Relaxed structures: amorphous Ge43Te37Se20

A learned potential made each cell by melting and quenching, and DFT then relaxed it at 0 K.

A cell of the glass, with its volume free (43 Ge, 20 Se and 37 Te atoms), relaxed in r2SCAN+rVV10:
100
Lattice="14.6021 0 0 0 14.6021 0 0 0 14.6021" pbc="T T T"
Te 9.384 3.45 0.031
Ge 1.653 9.61 0.012
Se 11.955 0.048 0.241
Te 5.555 7.64 0.293
Te 14.434 11.604 0.381
Te 5.814 0.999 0.618
Te 3.577 11.48 0.633
Ge 12.686 9.657 0.859
Se 14.292 3.315 1.316
Te 7.239 11.681 1.341
Ge 9.981 12.653 1.267
Ge 10.689 1.691 1.474
Te 3.399 4.76 1.602
Ge 5.331 9.832 1.61
Se 1.52 0.023 2.145
Se 9.138 8.081 2.227
Ge 5.188 2.96 2.258
Te 1.52 8.654 2.632
Ge 12.376 3 2.685
Ge 1.6 12.079 2.736
Te 7.466 4.146 2.848
Ge 1.402 3.698 2.923
Te 11.177 5.285 2.88
Ge 6.956 7.073 2.97
Te 9.014 0.45 3.075
Ge 13.586 8.805 3.112
Se 10.894 11.506 3.212
Ge 8.646 10.475 3.432
Ge 2.252 1.528 3.784
Ge 13.097 6.553 4.099
Se 4.594 1.761 4.212
Te 5.483 9.399 4.308
Se 12.81 1.609 4.579
Te 13.832 12.669 4.574
Te 0.534 5.121 4.93
Se 3.362 12.857 4.927
Ge 10.543 1.052 5.109
Te 7.142 12.73 5.114
Ge 13.561 10.145 5.219
Te 4.092 7.225 5.41
Ge 7.165 3.998 5.591
Te 8.239 6.516 5.601
Ge 1.337 13.431 5.991
Se 9.427 9.866 6.074
Te 1.411 1.384 6.264
Te 9.734 3.219 6.397
Te 12.064 6.895 6.527
Ge 4.617 11.318 6.477
Ge 11.691 9.504 6.703
Se 10.791 13.885 6.709
Te 0.716 8.843 6.935
Ge 6.137 6.994 7.03
Ge 8.469 13.306 7.191
Ge 2.476 10.69 7.914
Se 6.153 9.091 8.218
Se 0.979 12.627 8.186
Ge 8.459 9.648 8.25
Te 12.915 2.913 8.366
Te 7.347 0.649 8.524
Te 5.949 4.831 8.524
Ge 10.183 1.564 8.731
Ge 11.26 5.03 8.832
Se 4.779 12.475 8.841
Te 12.099 10.555 9.046
Se 8.793 11.85 9.122
Ge 13.886 8.722 9.312
Se 9.466 7.919 9.519
Ge 2.853 14.289 9.522
Te 2.324 3.858 9.874
Ge 3.4 10.848 10.301
Te 9.336 3.701 10.49
Te 13.018 6.403 10.51
Ge 6.61 13.464 10.481
Se 4.051 7.575 10.551
Ge 13.603 2.019 10.755
Ge 5.912 6.135 10.803
Te 12.344 14.241 10.813
Ge 1.455 1.552 10.872
Ge 1.412 6.754 10.889
Te 5.03 1.074 11.182
Ge 7.827 7.704 11.27
Te 0.665 9.35 11.426
Te 2.064 12.804 11.614
Se 6.975 9.86 11.753
Ge 4.518 9.404 12.223
Ge 11.7 8.299 12.332
Ge 2.916 4.182 12.397
Ge 10.685 2.78 12.503
Se 12.92 3.503 12.534
Ge 10.802 0.352 12.722
Te 5.526 4.562 12.88
Te 8.498 13.85 12.861
Ge 7.171 1.82 12.982
Te 9.431 6.812 13.123
Ge 3.699 0.066 13.328
Se 2.046 2.086 13.317
Te 1.413 6.009 13.428
Te 10.693 10.682 14.032
Se 13.05 7.595 14.316
Ge 8.302 9.043 14.596

A cell of the glass, with its volume free (43 Ge, 20 Se and 37 Te atoms), relaxed in r2SCAN+rVV10:
100
Lattice="14.4064 0 0 0 14.4064 0 0 0 14.4064" pbc="T T T"
Ge 2.571 8.646 0.316
Te 10.532 11.986 0.366
Ge 1.46 0.168 0.509
Te 7.576 0.971 0.745
Se 4.931 4.142 0.843
Ge 10.242 6.299 1.036
Te 1.082 2.728 1.196
Ge 14.021 7.214 1.339
Se 9.892 8.605 1.555
Ge 5.861 8.825 1.586
Se 3.739 10.261 1.621
Te 11.914 1.215 1.838
Se 1.922 6.786 1.778
Te 13.482 9.741 1.788
Ge 5.431 1.863 2.13
Te 8.356 4.918 2.082
Te 12.387 5.37 2.249
Te 1.168 13.094 2.645
Ge 12.695 13.175 2.611
Te 5.05 13.402 3.003
Ge 9.098 1.975 3.055
Se 7.243 10.277 3.349
Te 5.178 6.842 3.596
Ge 11.322 8.305 3.674
Te 2.485 2.637 3.759
Ge 2.936 0.047 4.094
Te 8.903 13.817 4.268
Te 6.719 2.901 4.442
Ge 3.219 8.62 4.394
Ge 7.079 8.298 4.781
Se 10.712 10.487 4.854
Se 9.218 7.201 4.963
Te 0.516 10.19 5.04
Ge 6.182 11.884 5.094
Se 12.856 13.643 5.127
Te 10.917 2.786 5.195
Ge 6.68 0.341 5.596
Ge 12.735 11.354 5.867
Se 4.401 10.271 6.012
Ge 10.61 0.275 6.227
Te 12.887 6.803 6.248
Se 2.756 13.675 6.329
Ge 1.182 4.705 6.422
Ge 8.7 3.634 6.484
Te 3.547 3.279 6.699
Te 2.662 7.153 6.726
Ge 10.232 8.888 6.893
Se 14.242 1.867 6.97
Ge 0.391 8.489 7.03
Ge 6.125 8.778 7.039
Te 8.088 10.679 7.281
Ge 2.097 1.259 7.471
Te 8.109 1.297 7.844
Te 12.129 10.966 8.353
Ge 12.979 5.653 8.617
Te 5.933 4.965 8.696
Se 1.383 11.816 8.729
Ge 5.63 2.279 8.853
Se 0.885 5.075 8.921
Te 11.427 3.621 9.09
Se 9.306 6.647 9.105
Te 5.43 12.953 9.146
Ge 13.568 2.092 9.274
Ge 0.12 9.786 9.303
Ge 3.622 10.762 9.677
Ge 7.364 11.032 9.859
Te 2.592 0.751 10.004
Te 5.838 8.733 10.12
Se 12.796 7.418 10.227
Te 12.82 14.112 10.155
Ge 7.927 5.022 10.32
Te 2.099 8.144 10.491
Ge 8.895 2.685 10.714
Ge 1.09 2.894 10.714
Ge 10.509 7.447 10.994
Se 10.142 9.862 10.994
Ge 0.905 12.795 11.018
Te 9.037 13.559 11.119
Te 6.312 2.079 11.533
Ge 6.346 13.7 11.687
Se 13.847 10.582 11.804
Te 2.864 4.554 11.921
Se 3.385 11.355 12.154
Ge 5.105 9.697 12.414
Te 7.404 6.336 12.614
Ge 9.125 11.414 12.623
Ge 12.642 0.547 12.726
Ge 0.948 8.886 12.685
Te 13.872 2.872 12.767
Te 10.177 3.397 13.008
Ge 9.937 6.044 13.012
Te 13.709 6.872 13.223
Se 4.362 7.643 13.496
Te 3.712 0.477 13.611
Se 14.185 13.343 13.806
Te 6.873 10.957 13.911
Ge 3.272 3.066 13.981
Ge 10.434 0.32 14.092
Ge 7.464 3.602 14.148
Ge 11.676 9.47 14.199

A cell of the glass, with its volume free (43 Ge, 20 Se and 37 Te atoms), relaxed in r2SCAN+rVV10:
100
Lattice="14.6715 0 0 0 14.6715 0 0 0 14.6715" pbc="T T T"
Te 1.424 10.561 0.078
Te 3.718 6.773 0.199
Ge 3.529 12.069 0.431
Ge 11.101 12.463 0.375
Te 13.792 14.192 0.757
Ge 6.189 7.736 0.937
Te 10.802 2.711 1.097
Te 6.971 0.138 1.168
Te 0.923 2.768 1.23
Te 7.546 5.201 1.193
Ge 9.958 6.396 1.283
Te 14.083 6.972 1.296
Ge 6.886 11.996 1.328
Se 12.341 10.485 1.559
Se 9.379 8.664 1.793
Ge 14.417 11.802 1.78
Te 4.782 3.679 2.716
Ge 4.232 0.061 2.774
Ge 14.547 0.951 2.803
Te 4.432 12 2.898
Ge 2.219 4.088 3.088
Ge 1.001 6.26 3.242
Se 10.659 5.765 3.475
Ge 8.338 5.272 3.704
Te 2.847 8.004 3.846
Ge 1.169 11.744 3.845
Te 1.669 14.337 4.204
Te 12.743 1.846 4.518
Te 8.301 2.892 4.765
Se 7.01 6.84 4.82
Te 11.524 12.409 4.794
Se 14.123 5.94 5.041
Ge 5.697 2.884 5.083
Te 7.38 11.645 5.128
Te 2.053 2.996 5.398
Ge 7.961 14.27 5.378
Te 5.285 0.277 5.455
Ge 13.972 11.67 5.534
Se 13.991 9.248 5.594
Ge 14.259 3.615 5.691
Ge 1.686 9.056 5.91
Ge 9.722 11.142 6.128
Te 3.184 11.191 6.34
Te 10.088 8.639 6.534
Te 10.505 4.424 6.813
Se 4.938 4.225 6.886
Ge 6.777 5.79 6.972
Te 5.731 7.979 7.939
Te 2.037 7.614 8.018
Te 14.203 12.587 7.978
Se 7.894 14.095 8.036
Te 12.466 5.958 8.103
Ge 13.985 3.801 8.182
Ge 9.293 12.138 8.343
Te 2.778 0.995 8.437
Ge 8.231 8.537 8.384
Ge 1.887 11.646 8.507
Ge 8.441 4.65 8.578
Te 13.169 1.515 9.155
Te 1.525 4.551 9.267
Se 11.084 13.118 9.586
Te 12.55 9.308 9.775
Ge 1.836 9.543 9.812
Ge 2.748 13.517 9.818
Ge 9.468 0.261 9.877
Se 9.01 6.774 9.857
Te 7.978 10.58 9.964
Te 6.283 2.173 10.266
Ge 2.101 2.368 10.52
Ge 10.819 2.497 10.468
Se 4.94 12.855 10.466
Ge 11.528 6.871 10.626
Te 4.738 5.676 10.845
Te 3.965 9.598 11.383
Ge 0.011 1.387 11.51
Ge 0 9.722 11.54
Ge 10.765 10.775 11.513
Ge 4.259 3.22 11.576
Te 0.828 13.567 11.6
Ge 6.032 14.644 11.602
Se 8.257 13.789 11.679
Te 0.727 7.084 11.948
Se 11.331 0.935 12.373
Ge 3.33 7.286 12.365
Te 8.848 4.234 12.537
Te 12.947 4.651 12.723
Se 12.524 12.073 12.961
Se 10.954 8.515 13.053
Se 7.149 7.948 13.325
Ge 9.212 1.728 13.716
Ge 13.184 2.055 13.681
Ge 13.127 9.81 13.85
Ge 5.23 0.531 13.937
Se 4.718 2.885 13.898
Se 8.906 11.485 13.913
Se 5.495 11.419 14.006
Ge 0.548 5.409 14.143
Ge 10.764 4.763 14.19
Ge 8.96 9.169 14.192
Se 3.072 14.383 14.627

A cell of the glass, with its volume free (43 Ge, 20 Se and 37 Te atoms), relaxed in r2SCAN+rVV10:
100
Lattice="14.4252 0 0 0 14.4252 0 0 0 14.4252" pbc="T T T"
Te 9.56 14.092 0.332
Ge 2.402 1.914 0.378
Te 0.638 8.031 0.423
Te 7.165 10.753 0.435
Se 13.856 13.007 0.486
Ge 8.531 2.038 0.601
Se 3.849 3.797 0.832
Ge 14.398 2.278 0.89
Te 4.671 7.368 0.959
Se 2.908 10.749 1.079
Te 8.754 6.867 1.543
Te 3.2 14.282 1.677
Ge 10.96 8.747 1.925
Se 6.686 1.161 2.002
Te 10.39 3.202 2.004
Se 14.104 4.394 1.992
Ge 13.541 0.303 2.149
Ge 11.072 0.65 2.278
Ge 6.735 8.355 2.541
Se 9.928 10.992 2.565
Ge 5.168 2.963 2.68
Ge 0.969 11.766 3.103
Te 13.577 9.75 3.3
Ge 4.579 10.216 3.347
Se 6.735 4.39 3.626
Se 1.819 7.272 3.746
Te 6.27 12.15 3.861
Ge 3.874 5.896 3.962
Ge 8.116 10.172 4.018
Ge 8.134 2.236 4.122
Se 3.417 2.373 4.2
Te 14.207 13.755 4.503
Te 10.119 14.325 4.602
Te 9.684 7.638 4.838
Ge 11.103 11.735 4.865
Te 5.655 7.778 4.995
Te 2.7 11.056 5.104
Ge 13.11 5.398 5.227
Te 14.373 2.889 5.702
Te 10.698 4.077 5.683
Ge 1.708 8.62 5.669
Te 6.762 0.804 6.037
Te 13.534 9.153 5.973
Se 8.934 11.066 6.204
Ge 4.638 2.166 6.263
Ge 3.176 5.408 6.332
Ge 7.708 6.346 6.303
Ge 12.103 1.873 6.999
Ge 10.061 9 7.162
Ge 14.347 12.386 7.344
Te 2.926 0.555 7.417
Se 4.929 4.214 7.44
Ge 1.074 4.575 7.386
Se 13.714 6.138 7.625
Te 3.145 7.693 7.647
Ge 10.578 5.147 8.123
Se 12.223 11.457 8.168
Se 8.028 7.972 8.323
Te 9.564 14.332 8.364
Te 2.088 11.197 8.518
Te 6 12.209 8.625
Te 8.204 3.947 8.667
Te 14.038 0.254 8.877
Ge 11.814 13.437 9.416
Ge 4.45 14.186 9.363
Te 12.008 3.278 9.469
Se 1.622 3.812 9.555
Ge 9.576 6.71 9.936
Te 6.206 1.615 10.001
Ge 9.625 2.221 9.968
Se 11.296 8.563 10.123
Se 1.392 7.527 10.645
Ge 14.409 5.285 10.653
Ge 8.506 0.175 10.981
Ge 2.303 11.423 11.037
Se 8.429 10.754 11.123
Ge 6.232 11.531 11.093
Te 4.8 5.129 11.192
Te 4.297 9.602 11.626
Ge 3.376 13.638 11.561
Se 11.343 13.447 11.736
Te 14.373 11.051 12.032
Te 2.398 1.562 12.138
Te 6.961 7.042 12.071
Ge 12.03 8.036 12.282
Ge 0.02 8.506 12.358
Ge 13.667 14.154 12.44
Ge 5.373 2.66 12.477
Ge 2.9 6.592 12.635
Te 8.15 3.472 12.917
Se 1.227 4.631 12.899
Te 5.526 13.254 12.981
Ge 8.494 9.222 13.07
Te 12.834 2.135 13.26
Te 11.604 5.735 13.4
Te 11.044 9.965 13.837
Ge 2.026 12.803 14.246
Ge 4.78 9.74 14.291
Ge 6.807 5.672 14.396
Ge 14.039 5.684 14.424

A cell of the glass, with its volume free (43 Ge, 20 Se and 37 Te atoms), relaxed in r2SCAN+rVV10:
100
Lattice="14.3654 0 0 0 14.3654 0 0 0 14.3654" pbc="T T T"
Te 11.414 7.75 0.034
Ge 0.658 10.298 0.198
Te 7.502 9.679 0.284
Te 3.283 10.925 0.314
Te 4.115 3.182 0.351
Ge 8.825 7.504 0.522
Te 6.165 13.571 0.644
Te 8.581 2.257 1.127
Te 11.608 10.745 1.117
Te 4.561 6.961 1.442
Ge 3.307 13.322 1.379
Ge 6.382 4.883 1.644
Se 0.748 13.343 1.661
Se 12.877 1.925 1.845
Ge 10.096 4.222 1.819
Ge 9.107 10.872 1.984
Ge 1.177 4.197 2.238
Te 0.412 8.708 2.445
Ge 7.331 12.546 2.641
Ge 4.487 1.93 2.82
Te 8.711 6.208 2.875
Ge 0.097 0.699 3.141
Ge 12.003 3.648 3.243
Ge 3.253 5.508 3.216
Ge 11.783 8.7 3.248
Ge 2.951 9.081 3.46
Ge 14.103 11.287 3.544
Te 10.775 13.382 3.474
Se 13.596 5.356 3.592
Ge 3.831 12.611 3.803
Te 5.76 10.81 3.873
Se 5.135 4.055 3.98
Se 9.261 9.511 3.971
Te 1.994 2.198 4.143
Te 8.201 14.21 4.564
Se 10.677 2.556 4.94
Te 13.082 13.856 5.128
Se 12.65 9.991 5.243
Te 2.027 11.217 5.159
Te 2.918 7.089 5.267
Ge 10.45 11.212 5.526
Te 4.931 14.329 5.457
Te 11.092 6.572 5.894
Se 6.975 7.917 6.11
Ge 9.345 4.237 6.346
Ge 6.704 12.441 6.313
Te 14.101 4.015 6.612
Ge 12.186 1.942 6.995
Te 7.045 2.495 7.116
Ge 9.048 7.553 7.248
Te 0.411 7.88 7.496
Ge 0.43 13.614 7.642
Se 10.243 9.552 7.897
Ge 5.638 7.836 8.117
Te 4.372 5.548 8.166
Se 4.28 9.781 8.171
Te 10.091 13.649 8.178
Ge 12.423 5.645 8.251
Te 3.185 2.184 8.371
Te 13.012 11.683 8.387
Te 10.591 3.457 8.665
Ge 0.7 2.865 8.758
Se 6.164 13.752 8.802
Ge 6.61 4.366 8.9
Se 2.534 12.993 8.877
Ge 8.339 6.237 9.213
Ge 0.201 9.726 9.242
Se 13.733 0.903 9.272
Ge 8.129 0.994 9.258
Ge 9.294 11.362 9.289
Ge 1.536 6.714 9.836
Se 6.992 8.03 10.052
Ge 1.862 11.198 10.285
Ge 7.151 12.198 10.294
Ge 3.958 9.938 10.57
Te 14.354 4.462 10.675
Te 10.325 6.442 10.86
Ge 12.239 12.976 10.857
Ge 1.604 0.308 10.978
Ge 3.691 2.444 11.027
Se 14.112 8.167 11.139
Te 6.27 3.234 11.218
Te 10.685 10.729 11.452
Se 5.727 11.015 11.749
Se 8.141 13.767 11.808
Se 4.119 0.077 11.966
Te 3.714 7.769 12.02
Te 11.499 1.808 12.071
Te 0.395 12.398 12.114
Ge 9.292 4.695 12.556
Ge 8.862 2.132 12.715
Ge 2.007 3.987 12.685
Ge 1.319 8.301 13.102
Se 0.919 1.734 13.348
Ge 9.495 12.368 13.364
Se 7.507 6.071 13.493
Te 11.707 13.974 13.718
Ge 3.087 0.873 14.038
Te 11.49 4.908 14.057
Te 0.632 6.053 14.225

A cell of the glass, with its volume free (43 Ge, 20 Se and 37 Te atoms), relaxed in r2SCAN+rVV10:
100
Lattice="14.4323 0 0 0 14.4323 0 0 0 14.4323" pbc="T T T"
Se 13.988 10.718 0.065
Te 14.204 2.85 0.194
Ge 1.595 12.222 0.334
Ge 2.651 9.072 0.679
Ge 8.388 8.485 0.811
Ge 1.922 1.223 1.023
Ge 1.458 5.059 1.024
Te 8.405 13.456 1.252
Te 9.223 5.965 1.625
Ge 5.834 8.114 1.91
Ge 11.403 10.651 2.118
Te 5.228 10.78 2.087
Ge 10.733 14.345 2.096
Se 0.659 13.773 2.21
Te 10.41 2.549 2.254
Ge 7.152 1.632 2.426
Ge 13.078 2.574 2.598
Te 12.861 8.356 2.64
Te 3.303 7.132 2.677
Te 4.928 14.428 2.733
Se 9.168 9.476 3.066
Te 1.867 3.048 3.243
Ge 10.528 7.507 3.354
Se 1.376 10.542 3.632
Te 5.929 3.97 3.655
Se 12.965 4.783 3.687
Ge 4.073 2.066 4.058
Se 11.57 13.577 4.136
Ge 2.29 12.866 4.241
Ge 13.501 0.652 4.358
Ge 5.993 10.847 4.55
Ge 2.686 8.745 4.69
Ge 10.808 3.95 4.785
Te 8.188 12.355 4.791
Ge 13.908 9.783 5.297
Se 0.697 7.514 5.423
Te 6.409 8.451 5.395
Te 10.2 6.659 5.827
Ge 6.236 14.244 5.798
Se 8.179 1.713 5.912
Ge 14.371 4.039 5.863
Ge 6.325 3.229 6.178
Te 0.272 13.215 6.248
Te 12.261 2.273 6.345
Te 4.262 11.781 6.285
Te 4.158 1.814 6.721
Ge 4.141 9.049 6.803
Te 11.122 9.162 6.939
Se 2.978 5.465 6.952
Ge 8.441 12.195 7.405
Se 6.619 5.134 7.549
Se 13.539 5.749 7.651
Te 0.798 10.737 7.721
Ge 1.337 7.103 7.896
Te 10.542 13.579 7.941
Ge 8.984 9.912 8.298
Se 6.754 13.714 8.279
Ge 8.634 1.062 8.471
Se 0.928 2.364 8.481
Ge 4.464 5.105 8.776
Te 9.87 4.347 8.864
Te 7.455 7.903 8.909
Ge 0.098 14.352 8.929
Ge 12.729 10.727 9.017
Ge 14.002 4.158 9.39
Se 2.52 13.921 9.376
Te 4.699 2.871 10.012
Te 5.617 10.953 10.069
Ge 9.35 6.544 10.268
Te 4.277 7.183 10.392
Ge 11.821 3.776 10.459
Te 13.455 8.567 10.572
Te 9.743 10.504 10.699
Ge 2.089 2.539 10.843
Se 1.227 4.948 10.835
Se 13.205 12.355 10.892
Te 11.852 1.278 11.031
Te 8.3 14.303 11.423
Ge 7.267 9.359 11.555
Ge 2.56 13.147 11.611
Ge 10.963 7.929 11.692
Te 2.419 10.525 11.682
Ge 6.239 12.716 11.852
Ge 14.265 10.629 12.127
Te 7.741 5.785 12.221
Te 11.962 5.365 12.563
Se 4.478 14.058 12.694
Ge 3.553 6.524 12.896
Se 0.906 14.002 13.056
Ge 9.491 12.158 13.323
Te 1.146 7.334 13.547
Se 7.045 11.231 13.542
Ge 11.248 1.866 13.611
Ge 9.539 4.423 13.624
Ge 8.729 1.051 13.754
Se 4.849 8.361 13.893
Te 3.598 4.177 13.997
Te 10.64 9.69 14.158
Te 6.721 2.602 14.385
Te 12.115 13.839 14.413
